Relaxed structures: Fm-3m TiC(100) on I41/amd ZrSiO4(110)

6 cells of TiC(100) on 2 of ZrSiO4(110), with [011] along [001]; the film is strained by +1.8% and −2.1% in the plane and +0.3% along its normal. The learned potential PET-MAD placed the film on the substrate, for up to three pairs of terminations. DFT then relaxed up to 6 Å on each side of the interface, with the rest of the substrate held and the rest of the film rigid, and the same atoms of each slab alone.

The strained slab of Fm-3m TiC(100) alone (36 C and 36 Ti atoms), relaxed in r2SCAN+rVV10:
72
Lattice="3.233 5.0422 0 -7.8639 5.0422 0 0 0 24" pbc="T T F"
C 0.303 3.36 6.571
C -2.318 5.04 6.571
C 1.92 5.881 6.571
C -4.939 6.721 6.571
C -0.702 7.562 6.571
C -3.323 9.242 6.571
Ti 0.806 1.259 6.67
Ti -1.815 2.939 6.67
Ti 2.422 3.78 6.67
Ti -4.437 4.62 6.67
Ti -0.199 5.46 6.67
Ti -2.82 7.141 6.67
C 0.806 1.259 8.747
C -1.815 2.939 8.747
C 2.422 3.78 8.747
C -4.437 4.62 8.747
C -0.199 5.46 8.747
C -2.82 7.141 8.747
Ti 0.303 3.36 8.776
Ti -2.318 5.04 8.776
Ti 1.92 5.881 8.777
Ti -4.939 6.721 8.777
Ti -0.701 7.561 8.776
Ti -3.323 9.242 8.777
Ti 0.806 1.258 10.926
Ti -1.815 2.939 10.926
C 0.303 3.359 10.91
Ti 2.422 3.779 10.926
Ti -4.437 4.62 10.926
C -2.318 5.04 10.91
Ti -0.199 5.46 10.926
C 1.92 5.88 10.91
C -4.939 6.721 10.91
Ti -2.82 7.141 10.926
C -0.701 7.561 10.91
C -3.323 9.242 10.91
C 0.806 1.257 13.087
C -1.815 2.938 13.087
Ti 0.304 3.36 13.079
C 2.422 3.778 13.087
C -4.437 4.619 13.087
Ti -2.318 5.04 13.079
C -0.199 5.459 13.087
Ti 1.92 5.881 13.079
Ti -4.939 6.721 13.079
C -2.82 7.14 13.087
Ti -0.701 7.562 13.079
Ti -3.323 9.242 13.079
Ti 0.806 1.259 15.225
Ti -1.815 2.94 15.225
C 0.302 3.359 15.242
Ti 2.422 3.78 15.225
Ti -4.437 4.62 15.225
C -2.319 5.039 15.242
Ti -0.199 5.461 15.225
C 1.919 5.88 15.242
C -4.94 6.72 15.242
Ti -2.82 7.141 15.225
C -0.703 7.56 15.242
C -3.324 9.241 15.242
Ti 0.304 3.359 17.315
Ti -2.317 5.04 17.315
Ti 1.92 5.88 17.315
Ti -4.939 6.721 17.315
Ti -0.701 7.561 17.315
Ti -3.322 9.242 17.315
C 0.806 1.259 17.416
C -1.815 2.94 17.416
C 2.423 3.78 17.416
C -4.436 4.62 17.416
C -0.199 5.461 17.416
C -2.82 7.142 17.416
